Relaxed structures from a DFT study of an O vacancy near the interface of amorphous Al2O3 on amorphous InGaZn4O7

They can include metastable forms and reference structures, such as a clean host or a free molecule. Learned potentials proposed many of the starting structures, and made any amorphous part.

A periodic cell (Al104Ga22In22O309Zn88, charge +1, net moment 1 μB), relaxed in HSE06:
545
Lattice="11 11 0 -11 11 0 0 0 25.5228" pbc="T T T"
Zn 3.573 4.391 0.028
Al -7.387 12.35 0.034
Al 3.634 12.357 0.021
Zn 3.612 15.43 0.038
O -2.442 7.794 0.099
Zn 0.551 1.354 0.177
Zn 0.565 12.339 0.225
O -5.49 14.832 0.153
O 5.605 15.066 0.157
O -2.435 18.75 0.167
Al -0.326 4.603 0.322
Al -0.3 15.581 0.34
Zn 2.237 6.987 0.356
Zn -0.484 7.923 0.405
Zn -5.934 8.625 0.357
Zn 5.093 8.633 0.36
Zn 2.22 17.993 0.383
Zn -0.483 18.907 0.433
Ga -4.377 11.525 0.522
Ga 6.654 11.492 0.485
O 7.005 9.723 0.557
O -3.974 9.768 0.583
In -3.477 5.806 0.656
O 3.202 8.85 0.748
In -3.407 16.818 0.652
O -7.808 8.859 0.766
O 3.004 5.62 1.406
O -5.005 7.22 1.388
O 6.018 7.195 1.401
Zn -2.374 13.3 1.423
Zn 8.629 13.273 1.419
O 3 16.625 1.423
O -7.041 12.849 1.689
O 3.988 12.889 1.671
O -0.555 1.553 1.821
O -0.568 12.556 1.841
O -3.21 3.944 2.073
O -0.125 4.49 2.101
O 0.878 7.617 2.077
In -3.248 8.445 2.097
In 7.749 8.447 2.103
O -4.13 12.386 2.111
O 6.869 12.35 2.092
O -3.226 14.989 2.054
O -0.13 15.482 2.124
O 0.875 18.603 2.088
In -5.285 14.211 2.268
In 5.746 14.203 2.271
Zn 4.466 6.53 2.369
Zn 4.464 17.533 2.381
O -2.411 6.554 2.468
O -2.329 17.59 2.546
Zn 1.372 5.708 2.561
Zn -8.635 8.912 2.623
Zn 2.386 8.929 2.604
Zn 1.369 16.7 2.579
Zn -0.246 10.893 2.824
Zn 10.737 10.896 2.808
O -1.454 9.352 2.934
O 1.704 10.714 2.949
O -1.462 20.365 2.934
O -9.312 10.693 3.021
Ga 3.069 11.979 3.028
Zn 0.34 2.804 3.147
Ga -7.944 11.964 3.055
Zn 0.343 13.796 3.163
O 4.87 4.886 3.306
O 4.89 15.883 3.299
Zn -0.512 18.699 3.536
In -2.052 4.838 3.619
Zn -0.45 7.742 3.558
O -7.202 7.922 3.618
O 3.8 7.924 3.607
O -4.039 9.581 3.616
O 6.955 9.576 3.624
In -2.054 15.828 3.638
O 2.185 2.461 3.787
O -6.59 11.022 3.845
O 4.408 11.03 3.83
Zn 6.315 11.641 3.847
O 2.196 13.466 3.777
Zn -4.692 11.658 3.862
O 1.968 5.476 4.434
Zn 5.288 8.945 4.443
Zn -5.709 8.953 4.437
O 5.558 13.549 4.36
O -5.457 13.555 4.362
O 1.969 16.466 4.447
In 3.44 3.866 4.641
Ga -2.366 10.007 4.576
Ga 8.637 10.002 4.581
In 3.453 14.868 4.63
O -0.782 3.409 4.675
O -0.787 14.39 4.693
Zn -5.233 5.723 4.833
O -0.729 11.155 4.787
O 10.267 11.156 4.786
Zn -5.246 16.723 4.837
O 0.936 8.394 4.882
O 0.919 19.373 4.859
O -1.023 6.318 4.967
O -1.027 17.291 5.02
Zn 2.619 7.327 5.074
Zn 2.609 18.322 5.08
O -3.403 5.036 5.275
Zn -10.023 10.307 5.275
O -3.329 11.421 5.346
O -3.419 16.024 5.276
Zn 0.948 10.314 5.359
O 7.666 11.412 5.353
O -4.656 7.378 5.555
O 6.342 7.373 5.565
In 0.394 4.838 5.719
Zn -6.74 11.478 5.731
Zn 4.264 11.492 5.712
In 0.396 15.829 5.74
O -2.072 19.611 5.749
O -2.069 8.622 5.751
Ga -2.882 6.871 5.896
Zn 9.415 12.534 5.939
Zn -1.58 12.556 5.928
Ga -2.882 17.86 5.905
O 4.643 4.646 6.088
O 4.652 15.646 6.081
O -5.911 9.748 6.198
O 5.066 9.748 6.199
O -8.589 11.235 6.209
O 2.421 11.247 6.218
In -4.554 14.226 6.187
In 6.454 14.225 6.183
In -0.272 7.921 6.608
In -0.267 18.919 6.594
O 1.812 3.596 6.671
O 1.818 14.597 6.685
O 3.249 7.734 6.85
Zn -4.365 10.811 6.912
Zn 6.621 10.806 6.91
O 3.245 18.738 6.851
Zn 1.521 1.674 7.034
O -5.624 12.462 7.024
O 5.375 12.464 7.021
Zn 1.533 12.68 7.055
O -2.814 13.455 7.143
O 8.19 13.458 7.141
Zn -5.672 8.141 7.234
Zn 5.342 8.141 7.241
O 0.563 6.156 7.411
O 0.727 9.509 7.429
Zn 2.81 9.598 7.439
O 0.566 17.159 7.426
O 0.725 20.493 7.438
Zn -8.225 9.596 7.45
O -0.296 1.475 7.597
O -0.293 12.479 7.595
O -2.241 6.926 7.712
O -2.256 17.917 7.723
Zn 4.69 5.121 7.978
Zn 4.691 16.124 7.97
Zn 2.335 6.788 8.235
O -4.741 15.045 8.194
O 6.261 15.049 8.188
Zn 2.332 17.792 8.241
O 6.759 9.635 8.44
O -4.23 9.651 8.448
Zn -1.293 2.862 8.549
Ga 1.975 3.843 8.528
O -5.389 6.763 8.535
O 5.607 6.758 8.543
Zn -1.297 13.861 8.55
Ga 1.978 14.848 8.541
Zn -6.761 12.188 8.582
Zn 4.243 12.194 8.582
Zn 0.04 21.832 8.646
Zn 0.045 10.841 8.652
Zn -3.686 5.632 8.84
Zn -4.004 13.367 8.806
Zn 6.999 13.375 8.806
Zn -3.686 16.629 8.843
O -7.162 10.306 8.926
O 3.846 10.311 8.933
O -8.439 13.128 8.899
O 2.568 13.134 8.912
Zn -0.743 5.719 8.963
Zn -0.744 16.721 8.969
O 3.119 5.129 9.119
In -2.667 8.52 9.14
In 8.329 8.515 9.142
O 3.129 16.132 9.123
O -2.207 4.472 9.344
O -2.205 15.469 9.348
O 0.402 4.016 9.426
O 0.405 15.017 9.435
O -1.483 10.127 9.699
O 9.508 10.126 9.696
O 2.345 7.758 9.844
O -5.313 12.404 9.938
O 5.692 12.409 9.937
O 2.35 18.75 9.856
Zn -5.293 10.244 10.093
Zn 5.704 10.241 10.092
O -2.435 13.042 10.08
O 8.566 13.045 10.08
O -0.54 7.128 10.27
O -9.827 10.963 10.253
O 1.179 10.968 10.256
O -0.542 18.124 10.283
O -3.452 7.093 10.409
Zn -5.463 7.28 10.4
Zn 5.537 7.275 10.407
O -3.454 18.091 10.416
In -8.149 9.615 10.694
In 2.855 9.616 10.696
Ga -2.425 11.372 10.826
Ga 8.57 11.372 10.823
In -8.856 12.69 10.978
In 2.149 12.693 10.991
Ga -2.57 3.679 11.112
Ga 1.099 7.266 11.066
Ga -2.572 14.675 11.114
Ga 1.097 18.264 11.076
Zn 3.479 5.1 11.239
O -6.235 8.845 11.241
O 4.765 8.84 11.245
Zn 3.478 16.105 11.238
Zn 0.413 4.4 11.394
Zn -0.205 9.972 11.404
O -3.812 10.38 11.368
O 7.184 10.379 11.366
Ga -5.593 13.467 11.4
Ga 5.41 13.47 11.401
O -4.39 14.887 11.367
O 6.612 14.891 11.361
Zn 0.412 15.4 11.4
Zn -0.212 20.969 11.405
O -7.294 14.178 11.505
O 3.711 14.183 11.518
Zn -2.008 6.956 11.727
Zn -2.012 17.955 11.737
O -1.395 4.935 11.847
O -7.526 11.316 11.827
O 3.482 11.315 11.828
O -6.048 6.145 11.946
O -1.399 15.926 11.855
O 4.952 6.14 11.952
O 1.206 8.812 12.05
O 1.715 5.773 12.053
O 1.715 16.77 12.061
O 1.202 19.813 12.054
O 0.731 2.654 12.16
O -1.201 11.424 12.176
O 9.794 11.425 12.172
O 0.732 13.655 12.169
O -1.585 8.646 12.658
O -1.591 19.65 12.661
Zn -4.527 5.296 12.782
Zn -4.526 16.292 12.788
O -2.535 2.638 12.898
O -2.538 13.624 12.898
Zn 4.739 7.849 12.985
Zn -6.272 7.851 12.978
Zn -3.243 9.582 13.027
Zn 7.75 9.585 13.033
Ga -0.809 1.97 13.125
O -5.374 12.628 13.141
O 5.633 12.628 13.138
Ga -0.809 12.97 13.133
Al -6.892 11.536 13.426
Al 4.12 11.536 13.427
O -2.999 6.234 13.618
O -2.999 17.233 13.622
Zn 0.033 8.578 13.698
Zn 0.025 19.574 13.703
Zn -1.329 5.287 13.8
Zn -1.335 16.275 13.806
O 3.015 7.538 13.889
O 3.011 18.533 13.895
Al 2.019 6.075 14.034
Al 2.009 17.073 14.045
O -4.659 8.325 14.102
O 6.343 8.32 14.119
Ga -3.884 13.411 14.121
Ga 7.116 13.419 14.119
Zn -6.689 14.252 14.082
Zn 4.303 14.256 14.077
Zn 1.565 2.695 14.153
O 2.735 4.435 14.238
O 0.238 6.671 14.248
Zn 1.564 13.69 14.161
O 0.227 17.662 14.249
O -6.777 9.987 14.344
O 4.231 9.989 14.347
O -7.816 12.664 14.299
O 3.188 12.662 14.295
O -4.809 15.059 14.35
O 6.179 15.063 14.341
O 2.718 15.429 14.25
O 0.189 1.251 14.432
O -0.45 3.744 14.397
O 0.196 12.248 14.436
O -0.471 14.727 14.413
O -3.783 10.633 14.617
O 7.212 10.632 14.622
O 1.242 9.629 14.857
O 1.237 20.628 14.854
Al -3.436 7.313 14.972
Al -8.146 8.921 14.956
Al 2.862 8.925 14.951
Al -3.428 18.309 14.982
Al -5.21 9.757 15.243
Al 5.791 9.754 15.264
Al -10.636 11.003 15.567
Al 0.374 11.005 15.574
O -3.211 12.878 15.782
O 7.794 12.884 15.774
O -1.976 7.833 15.85
O -1.96 18.822 15.855
O 4.358 5.688 16.017
O 1.843 6.011 16.004
O -1.282 10.427 15.97
O 9.712 10.422 15.975
Al -2.875 11.172 15.992
Al 8.124 11.178 15.992
O 4.341 16.685 16.019
O 1.828 17.015 16.012
Al -0.238 3.781 16.113
Al 2.97 4.437 16.149
Al 0.211 6.702 16.069
Al -0.252 14.764 16.128
Al -5.1 15.767 16.064
Al 5.887 15.768 16.056
Al 0.184 17.702 16.071
O -4.186 6.369 16.234
O -6.411 14.242 16.167
O 4.585 14.241 16.167
Al 2.959 15.43 16.157
O -4.165 17.36 16.248
O 1.495 3.266 16.266
O 1.483 14.258 16.284
O -0.895 5.427 16.594
O -7.827 8.411 16.602
O 3.188 8.418 16.595
O -5.676 11.162 16.558
O 5.325 11.157 16.572
O -0.902 16.41 16.607
O -4.66 8.893 16.693
O 6.358 8.892 16.712
O -3.61 4.155 16.973
Al -1.264 8.961 16.958
O -3.614 15.141 17.001
Al -1.274 19.962 16.979
O 0.334 8.182 17.083
O -10.094 11.543 17.068
O 0.907 11.538 17.082
Al -6.17 12.778 17.108
Al 4.839 12.78 17.116
O 0.321 19.183 17.078
O -1.151 2.879 17.244
O -1.163 13.857 17.265
Al 3.515 6.488 17.405
Al 3.482 17.494 17.396
Al 1.612 2.005 17.529
Al -2.467 5.376 17.526
Al -3.05 13.519 17.535
Al 7.963 13.54 17.523
Al -2.466 16.361 17.547
Al 1.612 13.002 17.55
O -3.271 10.991 17.739
O 7.733 11.003 17.735
Al -4.595 7.451 17.782
Al 6.424 7.452 17.805
Al 1.934 8.65 17.835
Al 1.906 19.645 17.834
O 3.077 4.723 17.937
O -7.721 12.532 17.945
O 3.058 15.724 17.942
Al -4.933 10.235 17.961
Al 6.079 10.241 17.986
O 3.284 12.542 17.955
O -4.845 13.315 18.217
O 6.167 13.339 18.21
O -6 6.572 18.433
O 5.024 6.559 18.444
O -3.231 6.604 18.569
O 2.435 7.196 18.628
O -3.223 17.586 18.585
O 2.398 18.189 18.631
O -1.505 9.421 18.663
O -1.523 20.426 18.681
O -8.807 10.027 18.844
O 2.227 10.036 18.848
O 1.088 2.941 18.928
O 1.075 13.924 18.958
Al -0.81 3.076 19.094
O -1.857 4.566 19.084
O -5.014 8.82 19.07
O 5.993 8.819 19.091
O -2.23 12.873 19.111
O 8.792 12.894 19.083
Al -0.824 14.054 19.11
O -1.838 15.558 19.113
Al 8.934 11.135 19.238
Al -7.699 11.333 19.244
O -5.941 11.102 19.331
Al -2.07 11.11 19.252
O 5.087 11.134 19.337
Al 3.333 11.348 19.256
Al 2.499 4.174 19.478
Al 2.506 15.187 19.495
Al -5.273 14.101 19.714
Al 5.736 14.103 19.718
Al -0.951 8.447 20.003
O -4.558 4.701 20.054
O 1.147 5.296 20.064
Al -2.831 5.623 20.131
Al -5.824 5.935 20.065
Al 5.191 5.933 20.083
O 0.764 8.403 20.141
O -7.065 14.107 20.109
O 3.943 14.119 20.111
O -4.557 15.685 20.063
O 1.125 16.274 20.092
Al -1.017 19.499 20.081
Al -2.823 16.61 20.162
O 0.71 19.4 20.161
Al 2.062 6.944 20.334
O -0.341 11.248 20.271
O 10.67 11.252 20.277
Al 2.003 17.956 20.334
O -1.605 6.939 20.429
Al -9.832 10.134 20.431
Al 1.192 10.133 20.413
Al -5.99 8.649 20.532
O -1.689 17.991 20.486
O 3.573 5.582 20.649
Al 5.062 8.641 20.581
O -3.256 10.755 20.576
O 7.758 10.817 20.563
O 3.56 16.589 20.637
Al -4.912 11.348 20.83
O -8.562 11.411 20.79
O 2.419 11.445 20.787
O -0.479 3.046 20.938
Al 6.109 11.357 20.871
O 3.331 8.331 20.986
O -7.704 8.355 20.969
O -0.49 13.982 20.981
O -5.098 13.059 21.133
O 5.906 13.084 21.149
O 5.861 7.148 21.203
O -5.161 7.173 21.164
Al 0.562 4.378 21.416
Al 0.573 15.329 21.439
O -1.446 9.137 21.572
Al -0.122 12.393 21.634
Al -0.264 1.445 21.66
O -5.648 9.954 21.665
O 5.305 9.992 21.661
O -1.486 20.19 21.659
Al -6.74 13.623 21.839
Al 4.262 13.656 21.853
O 2.17 3.767 22.043
O -2.669 5.624 22.032
O -2.608 16.498 22.033
O 1.835 6.645 22.137
Al -1.936 7.305 22.137
O 2.201 14.75 22.052
O 1.837 17.645 22.139
Al -2.92 9.97 22.169
Al 8.415 10.507 22.229
Al -1.973 18.256 22.211
O 0.922 10.13 22.335
O -10.039 10.051 22.37
Al 3.279 5.322 22.512
O 9.234 12.147 22.528
Al 3.288 16.359 22.502
Al -8.664 11.317 22.578
Al 2.375 11.321 22.585
Al -8.043 8.081 22.737
Al 2.995 8.053 22.75
O -7.032 12.129 22.75
O -3.378 8.197 22.8
O 3.967 12.16 22.76
O -6.286 15.058 22.819
O 4.727 15.121 22.806
O 1.064 1.617 22.919
O -0.244 4.867 22.932
Al -5.036 7.288 23.027
O 7.639 7.885 23.034
O -4.122 11.279 22.957
O 6.837 11.344 22.982
O 1.08 12.621 22.954
O -0.194 15.787 22.975
Al 5.981 7.182 23.093
O 4.214 6.805 23.175
O -6.783 6.865 23.15
Al -2.057 4.638 23.335
O -0.588 7.528 23.277
Al -0.39 9.352 23.332
Al -2.027 15.515 23.339
O -0.558 18.48 23.269
Al -5.959 10.579 23.376
Al 5.083 10.562 23.38
O -3.426 14.292 23.392
O 7.561 14.423 23.373
Al -0.395 20.296 23.363
O -7.728 9.841 23.478
O 3.251 9.849 23.462
Al 7.889 12.694 23.532
Al 0.811 6.375 23.644
Al -3.044 12.562 23.557
Al 0.827 17.355 23.658
Al 1.642 3.268 23.765
O -2.043 10.055 23.792
Al 1.679 14.295 23.795
O 8.953 9.944 23.889
Al -4.946 15.162 23.999
Al 6.073 15.314 23.953
O 2.266 5.091 24.082
O -4.386 5.983 24.107
O -5.203 8.88 24.101
O 5.756 8.858 24.073
O 2.296 16.108 24.082
O 1.928 7.882 24.204
O -4.458 16.826 24.211
O 1.938 18.87 24.218
Al 7.701 8.876 24.548
Al -3.297 8.973 24.59
O 3.082 13.771 24.749
O -7.994 13.733 24.753
Al -8.895 9.573 24.994
O 0.284 9.569 25.043
Al 2.114 9.584 24.987
O 0.369 3.18 25.068
O -1.941 4.777 25.114
O -5.947 11.427 25.061
O 5.053 11.409 25.068
O 0.445 14.168 25.125
O -1.914 15.7 25.119
O 0.287 20.531 25.074
O -2.953 12.425 25.279
O 7.998 12.5 25.253
O 0.336 6.17 25.405
O 0.344 17.149 25.419
O -8.834 11.327 25.457
O 2.185 11.343 25.453
